Relaxed structures: amorphous Al46Ca25Sr22Si7 oxynitride with 35% N

A learned potential made each cell by melting and quenching, and DFT then relaxed it at 0 K.

A cell of the glass, with its volume free (Al22Ca12N18O34Si3Sr10), relaxed in r2SCAN+rVV10:
99
Lattice="11.1242 0 0 0 11.1242 0 0 0 11.1242" pbc="T T T"
Al 7.521 6.607 0.106
Sr 4.639 5.931 0.218
O 6.252 7.792 0.213
O 7.177 11.001 0.212
O 11.089 8.093 0.289
Ca 2.515 3.107 0.421
Sr 9.074 9.363 0.756
O 1.695 10.539 1.179
N 9.203 3.096 1.396
Al 9.411 4.956 1.533
Sr 5.534 9.572 1.468
O 5.4 3.509 1.754
N 8.043 6.15 1.771
Ca 8.124 1.12 1.909
Sr 1.108 6.467 1.929
O 4.642 0.647 2.024
Al 2.89 0.355 2.071
O 3.491 7.966 2.057
N 2.06 1.969 2.376
Al 5.158 2.134 2.825
O 9.381 10.644 2.83
Ca 10.996 2.782 2.851
N 10.494 5.234 2.981
Ca 6.93 4.562 3.106
Ca 0.506 10.399 3.252
Si 3.198 8.65 3.533
O 2.984 10.31 3.502
O 6.748 1.647 3.559
Si 2.676 2.911 3.634
O 1.624 8.125 3.816
N 1.903 4.337 3.934
Sr 8.892 7.052 3.966
N 4.103 2.408 4.303
Al 8.846 10.203 4.492
Al 0.202 4.867 4.566
N 7.308 9.219 4.669
Sr 5.222 10.841 4.685
O 0.469 1.014 4.75
O 6.702 6.234 4.84
N 4.286 8.28 4.761
O 10.283 9.034 4.778
Ca 2.931 6.107 5.019
O 10.491 3.328 5.085
Al 7.444 1.914 5.199
O 7.397 3.661 5.301
Al 6.082 7.915 5.313
Al 0.572 8.077 5.278
N 8.968 0.828 5.513
Si 10.468 1.798 5.668
N 0.54 6.306 5.695
Al 7.472 5.241 6.148
O 6.178 1.254 6.226
Sr 4.8 3.37 6.48
O 1.464 8.958 6.492
Sr 1.97 0.525 6.632
O 3.915 5.704 6.845
N 8.962 5.948 6.875
N 5.99 7.903 7.189
Ca 3.666 8.552 7.247
Al 10.736 5.974 7.26
Al 9.323 0.356 7.433
N 10.707 1.682 7.367
Sr 8.459 8.35 7.443
O 6.409 4.948 7.557
N 2.479 2.713 7.82
Al 5.302 6.327 7.804
O 10.255 10.024 7.751
Al 6.067 0.636 7.854
O 4.567 10.703 7.935
Al 0.606 9.149 8.053
Al 0.66 2.899 8.302
N 0.256 4.724 8.418
N 7.717 11.069 8.359
O 11.046 7.496 8.541
Ca 2.661 5.192 8.616
O 5.408 2.011 8.739
Ca 8.357 4.607 8.829
N 1.923 9.985 8.972
Al 3.718 2.413 9.104
O 4.222 6.935 9.164
Ca 6.01 8.886 9.425
Al 3.522 10.762 9.446
O 8.258 2.419 9.884
Al 8.077 0.609 10.009
O 4.034 3.866 10.065
O 8.593 7.574 10.055
O 3.13 1.189 10.239
Al 0.356 4.597 10.237
Al 10.3 7.168 10.172
N 0.34 2.756 10.315
O 6.85 5.223 10.379
Ca 0.833 0.385 10.452
O 4.342 9.754 10.572
Ca 6.168 3.138 10.691
O 9.691 0.53 10.878
Al 9.753 2.387 10.926
O 10.128 5.502 10.931
Sr 2.357 8.477 10.943
O 1.809 5.318 11.003

A cell of the glass, with its volume free (Al21Ca12N19O34Si4Sr11), relaxed in r2SCAN+rVV10:
101
Lattice="11.3863 0 0 0 11.3863 0 0 0 11.3863" pbc="T T T"
O 8.635 1.46 0.105
O 2.892 4.443 0.15
Sr 6.402 8.72 0.27
O 2.051 1.78 0.449
N 8.314 4.408 0.541
O 0.333 3.861 0.693
N 10.251 7.039 0.682
O 6.558 10.99 0.725
Al 1.907 0.081 0.862
Al 4.414 3.95 1.021
Sr 2.776 8.449 0.986
N 5.442 5.479 1.082
Ca 10.256 9.51 1.173
O 0.177 0.018 1.308
Ca 4.741 0.905 1.257
Al 1.957 3.348 1.333
Al 7.844 0.468 1.386
Al 8.525 2.82 1.363
Al 8.87 5.914 1.426
O 3.065 10.758 1.955
N 7.474 7.073 2.095
Al 11.026 3.974 2.322
Si 10.928 6.982 2.346
O 4.713 7.831 2.332
O 7.262 1.874 2.351
N 10.014 2.457 2.364
Si 5.809 6.577 2.351
O 1.19 7.094 2.366
O 9.069 11.089 2.371
N 3.714 3.011 2.462
Al 10.566 0.756 2.555
N 10.156 5.498 2.834
N 1.283 3.726 3.152
N 10.125 8.298 3.166
Al 8.295 8.166 3.309
Ca 2.926 5.992 3.592
Sr 5.92 3.526 3.69
Si 2.649 3.002 3.848
O 5.533 5.853 3.801
Sr 3.421 9.675 4.144
O 10.893 0.516 4.231
Ca 8.49 1.28 4.32
O 2.337 1.552 4.636
N 7.607 8.268 4.932
O 8.59 3.423 5.062
O 3.299 3.938 5.065
Sr 8.798 5.93 5.091
Ca 10.305 9.628 5.088
Al 0.946 0.572 5.272
Sr 10.985 3.44 5.316
O 3.154 7.247 5.362
O 1.316 10.266 5.382
O 5.295 10.273 5.484
O 6.306 2.202 5.643
Ca 5.509 7.079 5.73
Al 7.003 9.663 5.888
N 8.132 11.112 6.147
Al 7.426 3.447 6.376
O 0.166 1.475 6.582
Ca 3.949 2.131 6.666
O 10.334 5.218 6.74
Al 7.008 1.001 6.805
N 7.006 5.131 6.855
Ca 2.952 5.42 6.974
O 10.503 8.211 6.966
Sr 1.775 8.559 6.984
Al 5.036 10.392 7.256
Al 10.886 6.603 7.635
N 6.337 9.037 7.638
O 5.549 0.626 7.713
O 7.796 2.324 7.767
O 4.401 3.771 8.146
Al 5.667 4.973 8.108
O 1.205 6.371 8.067
N 4.704 6.553 8.052
N 3.591 9.748 8.093
Al 0.633 1.747 8.244
O 2.34 1.861 8.168
Sr 9.114 9.958 8.303
Ca 7.459 7.086 8.405
Al 4.741 8.302 8.554
Sr 9.039 4.109 8.893
O 0.024 0.304 9.232
O 11.229 3.039 9.193
O 9.973 6.398 9.18
O 6.568 5.204 9.686
Ca 3.492 2.391 9.928
Al 3.601 10.19 9.897
Sr 6.538 1.174 9.953
Si 0.512 10.339 9.99
O 8.206 8.308 10.124
N 10.781 9.194 10.114
Sr 0.665 5.273 10.271
Ca 4.308 6.094 10.356
Al 9.813 7.664 10.416
N 4.314 8.437 10.399
O 4.347 0.294 10.458
N 1.943 10.329 10.779
Ca 10.974 1.931 11.159
N 5.491 2.951 11.326
Al 6.596 4.457 11.314

A cell of the glass, with its volume free (Al22Ca12N18O34Si3Sr10), relaxed in r2SCAN+rVV10:
99
Lattice="11.2218 0 0 0 11.2218 0 0 0 11.2218" pbc="T T T"
O 2.503 6.771 0.074
O 7.809 2.875 0.217
Sr 0.063 10.31 0.34
Al 2.815 5.036 0.403
Sr 8.264 8.105 0.384
O 9.408 5.779 0.454
O 9.178 0.324 0.636
Ca 5.462 10.591 0.925
O 2.979 10.061 0.962
Ca 0.349 6.624 1.125
Al 8.187 1.598 1.379
N 4.281 4.765 1.453
N 3.065 1.771 1.724
N 1.494 4.494 1.716
O 6.005 8.445 1.755
Ca 3.631 7.793 1.881
O 6.811 0.721 1.95
Ca 8.719 4.474 2.053
N 10.243 8.575 2.235
Al 3.018 3.527 2.294
Al 2.831 11.21 2.396
O 7.882 6.842 2.581
O 9.113 2.202 2.712
O 6.7 3.884 2.885
O 1.754 7.67 2.944
Al 5.272 4.874 2.975
Sr 8.447 10.482 3.018
O 10.476 5.739 3.056
Si 6.517 7.636 3.098
Ca 5.35 1.745 3.221
Al 9.512 7.182 3.232
Al 0.551 8.917 3.269
N 1.308 10.67 3.328
O 4.34 10.918 3.252
Al 0.642 4.685 3.358
O 4.01 3.711 3.848
N 5.382 6.569 3.754
Ca 10.956 1.268 3.979
O 11.209 3.324 4.19
O 7.074 8.833 4.17
Ca 7.952 2.99 4.643
O 1.747 5.1 4.719
O 9.068 7.16 4.966
O 9.385 11.176 4.998
O 6.465 1.402 5.148
N 0.269 8.778 5.155
Al 1.619 10.267 5.168
Al 3.213 4.34 5.295
Ca 2.314 7.241 5.331
Sr 5.124 10.243 5.407
Al 5.613 6.129 5.622
Al 7.823 8.23 5.742
O 6.398 4.515 5.884
O 2.979 9.414 5.879
Al 10.465 10.209 5.989
O 3.948 5.735 6.068
Al 10.412 7.615 6.065
Ca 0.235 3.996 6.25
N 0.714 11.219 6.444
O 9.189 2.933 6.559
O 3.149 3.183 6.612
N 6.453 7.449 6.55
Ca 5.438 2.557 6.748
Sr 7.961 0.471 6.911
N 9.18 9.041 6.864
N 10.867 6.14 6.992
Sr 8.234 5.461 7.156
O 5.488 0.379 7.574
Sr 2.022 1.418 8.018
Ca 1.78 9.346 7.976
Al 9.759 2.74 8.196
Ca 3.412 4.889 8.235
O 0.251 2.946 8.321
N 2.159 6.811 8.292
Si 0.49 6.628 8.397
O 11.191 8.196 8.685
Al 9.443 8.513 8.683
Sr 6.05 8.298 8.795
N 8.895 1.403 9.179
N 8.806 4.059 9.245
Al 5.683 0.627 9.314
O 6.359 2.484 9.25
N 8.398 7.119 9.278
O 4.699 6.315 9.585
O 3.618 8.985 9.634
O 11.179 5.764 9.735
Al 3.203 7.267 9.727
O 1.532 10.852 9.737
Si 7.941 2.692 9.79
Al 9.353 5.709 9.939
O 9.519 9.702 9.991
N 6.78 10.597 10.109
Al 8.512 11.117 10.218
N 4.139 0.728 10.282
N 2.896 3.663 10.33
Al 3.075 10.468 10.449
Sr 0.295 3.497 10.673
Sr 5.832 4.596 10.8
Al 3.399 2.107 11.159

A cell of the glass, with its volume free (Al22Ca11N18O34Si3Sr11), relaxed in r2SCAN+rVV10:
99
Lattice="11.2377 0 0 0 11.2377 0 0 0 11.2377" pbc="T T T"
O 10.367 1.431 0.242
Al 8.875 2.412 0.152
Ca 9.625 10.514 0.285
Al 5.832 2.051 0.464
Al 2.434 6.357 0.521
N 9.057 7.862 0.533
N 5.879 3.845 0.616
Al 6.273 5.597 0.594
O 7.495 1.354 0.688
Ca 0.846 3.643 0.714
O 6.155 8.785 0.726
Al 10.922 7.94 0.849
N 3.118 8.352 0.824
O 4.768 6.524 0.865
N 0.591 6.318 0.995
O 2.774 4.767 1.342
N 4.718 0.878 1.43
Si 4.71 8.086 1.443
O 9.26 3.488 1.528
Al 7.597 7.875 1.559
Ca 9.51 5.649 2.065
N 7.11 6.2 2.188
Sr 6.531 10.759 2.536
O 9.333 10.802 2.498
Ca 10.318 1.615 2.6
Ca 7.191 3.766 2.581
N 10.988 8.232 2.749
O 1.044 2.63 2.796
Al 0.806 6.718 2.821
Ca 3.938 5.527 3.035
N 5.016 8.251 3.094
Sr 3.476 2.042 3.224
O 7.942 8.531 3.265
Al 9.666 9.298 3.338
Sr 2.66 9.285 3.443
O 0.058 5.283 3.668
O 2.286 6.888 3.706
Al 6.482 7.289 3.711
Al 1.132 3.798 4.1
O 8.619 4.566 4.301
O 5.956 3.825 4.489
O 2.801 4.053 4.592
O 7.041 0.081 4.728
O 3.642 0.279 4.832
Al 10.188 4.8 5.049
O 9.871 9.834 5.078
Al 7.194 4.91 5.342
N 6.467 6.583 5.376
N 0.024 3.412 5.511
Al 8.504 10.905 5.565
Ca 6.84 2.149 5.698
N 1.772 9.474 5.755
O 0.719 0.656 5.952
O 9.111 1.266 5.954
Sr 1.179 7.107 6.004
Al 2.425 11.167 6.042
Sr 4.398 4.962 6.223
O 10.154 6.044 6.234
Al 0.147 10.135 6.211
Al 10.734 1.892 6.289
Sr 8.503 7.662 6.34
Sr 5.43 10.329 6.271
O 7.411 4.1 6.933
O 7.926 10.02 6.981
Ca 1.832 3.306 7.313
O 2.38 5.573 7.372
O 6.134 1.181 7.516
N 3.168 0.379 7.755
O 4.102 3.299 7.914
N 10.822 9.935 7.913
O 10.708 2.204 8.005
Ca 8.492 1.524 8.277
Al 4.6 1.651 8.276
Sr 9.983 4.713 8.372
Al 9.044 9.772 8.352
O 4.911 9.71 8.647
O 0.523 6.868 8.661
N 9.166 7.994 8.811
Si 3.375 10.27 8.771
Si 1.743 5.777 8.898
O 2.482 8.913 8.973
Al 11.071 8.457 9.056
Ca 6.602 4.002 9.213
O 1.012 4.317 9.209
Sr 0.61 0.761 9.567
Sr 4.775 7.445 9.599
O 8.569 10.935 9.572
O 8.536 3.123 9.825
N 2.913 6.061 10.028
N 4.979 1.666 10.07
N 6.934 6.15 10.171
Al 8.328 7.276 10.19
Sr 6.319 10.749 10.255
O 3.01 10.753 10.395
Ca 3.648 3.865 10.602
N 0.303 9.15 10.797
Al 2.128 9.151 10.767
O 2.234 2.082 11.059
Al 3.609 1.011 11.203

A cell of the glass, with its volume free (Al22Ca12N18O34Si3Sr10), relaxed in r2SCAN+rVV10:
99
Lattice="11.1173 0 0 0 11.1173 0 0 0 11.1173" pbc="T T T"
O 7.512 3.161 0.116
Ca 9.855 3.11 0.168
O 5.346 0.673 0.492
Al 0.1 0.177 0.612
N 9.52 0.846 0.642
Al 9.209 6.89 0.703
N 0.719 4.118 0.782
Ca 8.487 9.876 0.766
Al 2.141 3.013 0.947
O 1.515 1.222 1.049
N 5.043 5.544 0.973
Sr 5.387 3.038 1.108
N 0.627 9.492 1.092
N 7.423 7.334 1.514
O 4.956 9.31 1.456
Si 6.369 6.044 1.952
O 2.188 6.411 2.016
Al 0.61 5.305 2.147
N 10.422 6.632 2.058
Al 3.843 5.954 2.376
Al 6.151 8.471 2.38
Al 10.82 8.454 2.369
Sr 2.69 8.994 2.508
Ca 4.931 0.286 2.641
N 3.043 2.763 2.589
O 9.443 9.551 2.839
Al 1.88 1.31 2.899
O 6.863 4.821 2.884
Sr 8.964 1.27 3.045
O 5.28 7.014 2.983
O 2.918 0.044 3.545
N 6.568 9.571 3.75
O 6.505 1.41 3.819
O 0.689 8.601 3.805
N 0.382 1.522 3.939
N 0.704 4.473 3.934
O 3.602 5.206 3.931
Al 2.488 3.836 3.971
Sr 8.983 5.487 3.96
Al 8.339 9.161 4.126
O 9.361 3.162 4.427
Ca 1.509 6.731 4.553
Si 11.011 3.019 4.673
Sr 5.486 3.757 4.728
Al 6.707 11.099 4.833
O 8.796 7.703 4.919
O 3.283 8.171 4.883
Ca 0.039 10.401 4.886
O 8.48 10.66 5.179
Sr 5.538 7.676 5.463
O 2.926 3.156 5.579
Ca 3.208 0.849 5.823
O 5.548 0.262 6.154
Al 2.489 8.91 6.248
N 0.016 3.034 6.414
O 1.734 10.459 6.354
O 5.106 5.508 6.531
N 8.092 5.434 6.588
Al 8.484 7.248 6.606
O 1.256 7.652 6.634
Ca 8.71 2.93 6.699
O 6.32 3.108 6.969
Al 1.749 3.238 6.958
Al 8.495 10.188 7.015
O 10.264 9.803 7.146
N 7.397 8.671 7.211
Ca 3.236 6.279 7.343
Al 6.33 1.381 7.379
Al 6.527 4.942 7.386
O 3.686 8.702 7.54
N 8.003 0.709 7.693
O 9.813 7.275 7.811
Al 0.071 8.358 7.778
Sr 0.04 0.777 7.935
O 2.372 1.858 7.886
O 1.94 4.634 8.03
Sr 10.464 5.038 8.039
Ca 5.615 9.897 8.172
Ca 4.216 3.29 8.638
O 5.266 1.221 8.756
O 8.999 3.415 9.027
N 6.238 5.018 9.236
Al 3.068 8.443 9.25
Ca 7.981 7.762 9.369
N 1.163 8.308 9.354
N 3.746 6.802 9.588
Sr 2.964 0.791 10
Al 7.788 4.355 9.982
O 3.971 9.763 9.994
O 0.386 10.741 10.021
Ca 7.541 1.163 10.079
Al 5.065 5.909 10.299
O 6.815 9.765 10.258
Sr 1.697 5.836 10.422
O 8.819 5.662 10.608
Si 0.19 9.079 10.573
O 3.328 3.13 10.738
N 9.742 8.365 10.742
Al 5.309 10.124 11.07

A cell of the glass, with its volume free (Al21Ca12N19O34Si4Sr11), relaxed in r2SCAN+rVV10:
101
Lattice="11.2616 0 0 0 11.2616 0 0 0 11.2616" pbc="T T T"
Ca 9.539 7.249 0.047
O 6.644 10.252 0.099
Ca 0.77 1.44 0.163
Sr 4.226 10.993 0.38
O 10.172 2.676 0.652
Al 10.829 10.041 0.667
O 7.447 7.426 0.821
N 0.353 8.333 0.756
Al 2.193 8.214 0.921
N 3.177 6.602 0.996
Si 5.877 2.602 1.135
O 9.143 9.607 1.101
N 5.384 4.216 1.154
Al 7.45 9.103 1.218
O 2.626 1.244 1.271
Ca 7.541 5.308 1.33
Sr 0.847 5.222 1.532
O 7.398 2.234 1.595
O 11.174 0.08 1.76
O 3.04 9.455 1.828
Al 4.102 5.34 1.957
O 9.829 5.916 2.023
O 5.037 1.791 2.386
Al 3.306 2.178 2.526
O 3.053 3.964 2.671
Ca 10.388 8.249 2.794
O 6.792 9.466 2.869
Sr 9.543 2.911 2.992
Ca 1.781 10.972 3.016
Ca 4.614 8.316 3.118
Ca 6.67 0.433 3.277
O 0.596 3.51 3.269
O 4.73 6.021 3.444
O 1.157 6.919 3.462
O 7.847 4.776 3.618
Al 9.277 5.871 3.707
Si 1.966 3.497 4.138
Sr 5.624 3.801 4.055
N 2.634 1.9 4.225
N 8.764 7.509 4.245
O 0.267 9.584 4.162
O 8.292 1.345 4.397
Al 1.544 8.389 4.403
Al 7.473 8.687 4.401
N 3.117 9.3 4.839
Al 0.888 5.922 5.012
N 10.404 5.394 5.061
O 6.023 7.903 5.08
Sr 10.172 0.034 5.231
O 5.777 0.602 5.428
N 2.134 4.601 5.399
Ca 7.238 5.994 5.54
Ca 3.838 6.514 5.471
O 8.027 9.853 5.642
Al 7.301 1.474 5.86
Ca 3.645 0.955 6.018
O 6.626 3.069 6.141
N 1.363 7.48 6.056
Sr 10.085 7.823 6.429
O 9.784 2.863 6.531
O 5.298 5.328 6.528
Al 2.398 8.998 6.54
Sr 5.496 9.65 6.508
Al 9.957 4.598 6.58
Al 5.526 3.787 7.329
N 8.176 0.819 7.37
O 10.132 10.005 7.385
Al 8.351 10.217 7.424
O 3.717 8.3 7.592
O 4.203 2.585 7.721
N 8.731 5.589 7.667
O 11.019 1.149 7.846
Si 9.487 1.844 7.81
Sr 1.435 3.001 7.759
N 1.934 10.333 7.76
O 11.187 4.95 7.903
Sr 1.889 6.419 8.272
N 7.2 9.237 8.398
Al 0.192 10.742 8.356
Sr 6.107 6.642 8.559
Ca 6.071 1.443 8.832
Si 10.08 5.902 8.828
Al 3.221 9.508 8.878
N 6.366 3.974 8.952
Al 8.145 4.211 8.998
N 10.886 7.339 9.186
O 4.682 10.535 9.229
N 9.136 2.615 9.257
O 3.878 5.812 9.446
Al 6.13 9.482 9.806
O 0.846 3.383 10.109
Al 0.59 8.614 10.135
Ca 4.434 3.849 10.182
N 9.39 5.129 10.222
N 2.477 8.451 10.216
N 11.245 10.447 10.168
O 5.251 8.064 10.323
Al 10.339 3.516 10.394
Al 3.815 7.122 10.597
O 5.507 1.826 10.996
Sr 8.632 0.869 11.23
